Relaxed surfaces of IrCr2Cu3O6 (C2/m)

Miller indices refer to the conventional cell with roughly a = 5.3 Å, b = 9.1 Å, c = 5.9 Å, beta = 107.2°. A slab's termination, or an adsorbate's site, needn't be the most stable one. Unless it was free, the lattice is the bulk crystal's, which may come from another functional.

A (13-1) slab with CO added as an adsorbate (1 C, 12 Cr, 18 Cu, 6 Ir and 37 O atoms), relaxed in r2SCAN with the first 24 atoms held:
74
Lattice="9.0417 0 0 3.0179 11.9469 0 0 0 20.4394" pbc="T T F"
O 2.953 0.533 6.021
O 6.08 0.525 6.011
O 3.066 6.498 6.012
O 8.98 6.506 6.02
O 9.038 0.52 6.07
O 6.024 6.492 6.071
Ir 1.501 5.331 6.501
Cr 4.532 5.39 6.546
Ir 7.534 11.305 6.5
Cr 10.564 11.364 6.545
Cu 3.015 2.251 6.61
Cu 6.044 2.251 6.58
Cu 9.013 2.252 6.628
Cr 7.516 5.399 6.559
Cu 3.032 8.225 6.579
Cu 6.001 8.225 6.627
Cu 9.044 8.224 6.608
Cr 4.506 11.374 6.558
O 6.025 4.063 6.918
O 3.015 10.037 6.917
O 3.087 4.045 7.02
O 8.957 4.051 7.03
O 5.947 10.024 7.029
O 9.119 10.018 7.018
O 4.463 5.688 8.444
O 10.506 11.667 8.441
O 1.508 5.641 8.473
O 7.582 5.705 8.46
O 7.54 11.623 8.468
O 4.561 11.683 8.454
Cu 4.514 1.467 8.917
Cu 10.543 7.43 8.935
Cu 1.508 1.503 8.994
Cu 7.532 1.484 8.956
Cr 3.006 4.441 8.968
Ir 6.025 4.472 8.964
Cr 9.043 4.452 8.977
Cu 4.511 7.45 8.964
Cu 7.547 7.467 9.004
Ir 3.016 10.438 8.966
Cr 6.015 10.443 8.969
Cr 9.055 10.432 8.961
O 4.482 3.229 9.473
O 7.572 3.245 9.489
O 1.501 3.263 9.535
O 4.564 9.209 9.492
O 10.511 9.195 9.48
O 7.533 9.254 9.468
O 3.082 4.892 10.925
O 8.974 4.899 10.935
O 5.948 10.859 10.911
O 9.126 10.857 10.903
O 6.025 4.875 11.015
O 3.019 10.843 11.013
Cu 2.961 0.714 11.283
Cu 6.053 0.707 11.296
Cu 9.065 0.714 11.311
Cu 3.047 6.7 11.304
Cu 9.029 6.703 11.321
Cr 4.544 3.534 11.366
Cr 7.509 3.543 11.379
Cu 6.011 6.687 11.356
Cr 4.51 9.517 11.39
Cr 10.567 9.514 11.379
Ir 7.537 9.582 11.436
Ir 1.508 3.699 11.601
O 6.026 2.438 11.85
O 3.082 2.428 11.87
O 8.971 2.436 11.878
O 3.017 8.423 11.872
O 5.976 8.412 11.927
O 9.1 8.413 11.92
C 1.508 4.199 13.342
O 1.501 4.517 14.447

A (13-1) slab with H2O added as an adsorbate (12 Cr, 18 Cu, 2 H, 6 Ir and 37 O atoms), relaxed in r2SCAN with the first 24 atoms held:
75
Lattice="9.0417 0 0 3.0179 11.9469 0 0 0 20.4394" pbc="T T F"
O 2.953 0.533 6.021
O 6.08 0.525 6.011
O 3.066 6.498 6.012
O 8.98 6.506 6.02
O 9.038 0.52 6.07
O 6.024 6.492 6.071
Ir 1.501 5.331 6.501
Cr 4.532 5.39 6.546
Ir 7.534 11.305 6.5
Cr 10.564 11.364 6.545
Cu 3.015 2.251 6.61
Cu 6.044 2.251 6.58
Cu 9.013 2.252 6.628
Cr 7.516 5.399 6.559
Cu 3.032 8.225 6.579
Cu 6.001 8.225 6.627
Cu 9.044 8.224 6.608
Cr 4.506 11.374 6.558
O 6.025 4.063 6.918
O 3.015 10.037 6.917
O 3.087 4.045 7.02
O 8.957 4.051 7.03
O 5.947 10.024 7.029
O 9.119 10.018 7.018
O 4.478 5.684 8.442
O 10.508 11.663 8.443
O 1.503 5.639 8.471
O 7.569 5.699 8.464
O 7.54 11.614 8.47
O 4.561 11.675 8.459
Cu 4.519 1.452 8.93
Cu 10.537 7.425 8.935
Cu 1.499 1.489 9.007
Cu 7.537 1.475 8.985
Cr 3.023 4.454 8.961
Ir 6.028 4.454 8.974
Cr 9.018 4.454 8.981
Cu 4.526 7.443 8.969
Cu 7.539 7.459 9.014
Ir 3.015 10.431 8.968
Cr 6.017 10.436 8.972
Cr 9.058 10.427 8.964
O 4.479 3.21 9.476
O 7.574 3.227 9.535
O 1.499 3.274 9.465
O 4.565 9.203 9.495
O 7.534 9.247 9.47
O 10.512 9.187 9.479
O 3.108 4.872 10.904
O 8.986 4.879 10.924
O 5.955 10.847 10.918
O 9.127 10.843 10.908
O 6.033 4.856 11.019
O 3.018 10.827 11.018
Cu 3.017 0.693 11.335
Cu 6.051 0.697 11.312
Cu 9.037 0.693 11.345
Cu 3.047 6.669 11.312
Cu 9.056 6.674 11.329
Cr 4.542 3.52 11.37
Ir 1.531 3.588 11.438
Cu 6.009 6.67 11.358
Cr 4.511 9.5 11.393
Cr 10.568 9.494 11.379
Ir 7.541 9.562 11.44
Cr 7.537 3.578 11.467
O 3.083 2.414 11.931
O 6.017 2.423 11.904
O 9.022 2.407 11.943
O 3.017 8.401 11.874
O 5.976 8.395 11.931
O 9.105 8.39 11.925
O 7.481 3.933 13.557
H 6.758 3.296 13.692
H 8.276 3.432 13.795

A (13-1) slab with H2O added as an adsorbate (12 Cr, 18 Cu, 2 H, 6 Ir and 37 O atoms), relaxed in r2SCAN with the first 24 atoms held:
75
Lattice="9.0417 0 0 3.0179 11.9469 0 0 0 20.4394" pbc="T T F"
O 2.953 0.533 6.021
O 6.08 0.525 6.011
O 3.066 6.498 6.012
O 8.98 6.506 6.02
O 9.038 0.52 6.07
O 6.024 6.492 6.071
Ir 1.501 5.331 6.501
Cr 4.532 5.39 6.546
Ir 7.534 11.305 6.5
Cr 10.564 11.364 6.545
Cu 3.015 2.251 6.61
Cu 6.044 2.251 6.58
Cu 9.013 2.252 6.628
Cr 7.516 5.399 6.559
Cu 3.032 8.225 6.579
Cu 6.001 8.225 6.627
Cu 9.044 8.224 6.608
Cr 4.506 11.374 6.558
O 6.025 4.063 6.918
O 3.015 10.037 6.917
O 3.087 4.045 7.02
O 8.957 4.051 7.03
O 5.947 10.024 7.029
O 9.119 10.018 7.018
O 4.475 5.688 8.446
O 10.517 11.651 8.447
O 1.505 5.643 8.472
O 7.568 5.697 8.459
O 7.537 11.621 8.468
O 4.561 11.67 8.463
Cu 4.506 1.455 8.938
Cu 10.532 7.429 8.932
Cu 7.557 7.475 8.929
Cu 1.508 1.485 9.011
Cu 7.54 1.463 8.972
Cr 3.021 4.454 8.968
Ir 6.022 4.455 8.968
Cr 9.024 4.46 8.974
Cu 4.52 7.445 8.973
Ir 3.018 10.423 8.966
Cr 6.036 10.425 8.981
Cr 9.038 10.412 8.958
O 7.543 9.237 9.407
O 4.474 3.216 9.483
O 7.572 3.224 9.494
O 1.5 3.274 9.474
O 4.578 9.193 9.527
O 10.508 9.188 9.481
O 3.093 4.881 10.913
O 8.952 4.873 10.918
O 5.942 10.849 10.948
O 9.075 10.825 10.921
O 6.02 4.835 11.019
O 2.994 10.846 11.013
Cu 6.019 0.681 11.327
Cu 3.041 6.684 11.317
Cu 9.031 6.667 11.313
Cu 2.996 0.697 11.353
Cu 9.025 0.711 11.358
Cr 4.526 3.51 11.386
Cr 7.514 3.516 11.393
Ir 1.504 3.599 11.444
Cu 5.986 6.615 11.413
Cr 10.529 9.492 11.382
Cr 4.44 9.586 11.398
Ir 7.531 9.585 11.486
O 3.059 2.42 11.93
O 6.02 2.418 11.869
O 8.987 2.429 11.938
O 3.008 8.427 11.877
O 9.113 8.374 11.92
O 5.93 8.361 12.072
H 6.157 8.545 13.025
O 7.34 9.882 13.459
H 8.096 9.446 13.873

A (13-1) slab with H2O added as an adsorbate (12 Cr, 18 Cu, 2 H, 6 Ir and 37 O atoms), relaxed in r2SCAN with the first 24 atoms held:
75
Lattice="9.0417 0 0 3.0179 11.9469 0 0 0 20.4394" pbc="T T F"
O 2.953 0.533 6.021
O 6.08 0.525 6.011
O 3.066 6.498 6.012
O 8.98 6.506 6.02
O 9.038 0.52 6.07
O 6.024 6.492 6.071
Ir 1.501 5.331 6.501
Cr 4.532 5.39 6.546
Ir 7.534 11.305 6.5
Cr 10.564 11.364 6.545
Cu 3.015 2.251 6.61
Cu 6.044 2.251 6.58
Cu 9.013 2.252 6.628
Cr 7.516 5.399 6.559
Cu 3.032 8.225 6.579
Cu 6.001 8.225 6.627
Cu 9.044 8.224 6.608
Cr 4.506 11.374 6.558
O 6.025 4.063 6.918
O 3.015 10.037 6.917
O 3.087 4.045 7.02
O 8.957 4.051 7.03
O 5.947 10.024 7.029
O 9.119 10.018 7.018
O 4.475 5.686 8.444
O 10.507 11.658 8.444
O 1.508 5.642 8.472
O 7.571 5.704 8.46
O 7.539 11.617 8.47
O 4.56 11.674 8.46
Cu 4.513 1.454 8.933
Cu 10.54 7.429 8.925
Cu 1.508 1.488 9.007
Cu 7.532 1.47 8.97
Cr 3.024 4.452 8.965
Ir 6.025 4.459 8.97
Cr 9.025 4.465 8.973
Cu 4.522 7.446 8.964
Cu 7.539 7.474 8.975
Ir 3.015 10.431 8.966
Cr 6.025 10.43 8.975
Cr 9.046 10.42 8.966
O 4.48 3.215 9.48
O 7.575 3.23 9.495
O 1.5 3.274 9.469
O 4.566 9.202 9.493
O 7.532 9.246 9.471
O 10.509 9.187 9.477
O 3.093 4.867 10.911
O 8.962 4.873 10.92
O 5.957 10.841 10.931
O 9.118 10.836 10.921
O 6.024 4.854 11.021
O 3.013 10.831 11.017
Cu 3.007 0.692 11.332
Cu 6.051 0.692 11.314
Cu 3.04 6.666 11.317
Cu 9.047 6.664 11.337
Cu 9.018 0.697 11.358
Cr 4.533 3.516 11.38
Cr 7.517 3.527 11.392
Ir 1.506 3.587 11.44
Cu 5.996 6.664 11.368
Cr 4.5 9.505 11.385
Cr 10.571 9.495 11.372
Ir 7.538 9.573 11.478
O 3.068 2.412 11.922
O 6.026 2.425 11.872
O 8.983 2.421 11.934
O 3.014 8.402 11.874
O 5.947 8.386 11.965
O 9.126 8.378 11.954
O 7.536 9.716 13.594
H 6.766 9.125 13.719
H 8.308 9.132 13.728

A (13-1) slab (12 Cr, 18 Cu, 6 Ir and 36 O atoms), relaxed in r2SCAN with the first 24 atoms held:
72
Lattice="9.0417 0 0 3.0179 11.9469 0 0 0 20.4394" pbc="T T F"
O 2.953 0.533 6.021
O 6.08 0.525 6.011
O 3.066 6.498 6.012
O 8.98 6.506 6.02
O 9.038 0.52 6.07
O 6.024 6.492 6.071
Ir 1.501 5.331 6.501
Cr 4.532 5.39 6.546
Ir 7.534 11.305 6.5
Cr 10.564 11.364 6.545
Cu 3.015 2.251 6.61
Cu 6.044 2.251 6.58
Cu 9.013 2.252 6.628
Cr 7.516 5.399 6.559
Cu 3.032 8.225 6.579
Cu 6.001 8.225 6.627
Cu 9.044 8.224 6.608
Cr 4.506 11.374 6.558
O 6.025 4.063 6.918
O 3.015 10.037 6.917
O 3.087 4.045 7.02
O 8.957 4.051 7.03
O 5.947 10.024 7.029
O 9.119 10.018 7.018
O 4.476 5.685 8.444
O 10.507 11.659 8.443
O 1.508 5.641 8.472
O 7.57 5.701 8.46
O 7.539 11.614 8.471
O 4.559 11.675 8.46
Cu 4.513 1.452 8.934
Cu 10.543 7.426 8.934
Cu 1.508 1.488 9.009
Cu 7.532 1.47 8.971
Cr 3.024 4.451 8.966
Ir 6.025 4.457 8.97
Cr 9.025 4.462 8.975
Cu 4.52 7.443 8.971
Cu 7.538 7.462 9.007
Ir 3.015 10.43 8.969
Cr 6.015 10.436 8.974
Cr 9.056 10.425 8.965
O 4.48 3.213 9.481
O 7.574 3.228 9.497
O 1.501 3.273 9.47
O 4.564 9.202 9.496
O 7.532 9.247 9.469
O 10.511 9.186 9.48
O 3.093 4.863 10.911
O 8.962 4.869 10.922
O 5.952 10.843 10.921
O 9.124 10.837 10.91
O 6.025 4.851 11.022
O 3.014 10.824 11.02
Cu 3.008 0.689 11.329
Cu 6.05 0.689 11.313
Cu 3.039 6.662 11.313
Cu 9.038 6.663 11.33
Cu 9.019 0.69 11.355
Cr 4.534 3.514 11.383
Cr 7.518 3.523 11.395
Ir 1.507 3.582 11.44
Cu 6.008 6.663 11.358
Cr 4.507 9.497 11.394
Cr 10.565 9.488 11.382
Ir 7.537 9.556 11.44
O 3.07 2.407 11.92
O 6.026 2.421 11.87
O 8.984 2.414 11.928
O 3.015 8.395 11.87
O 5.973 8.389 11.929
O 9.101 8.381 11.92
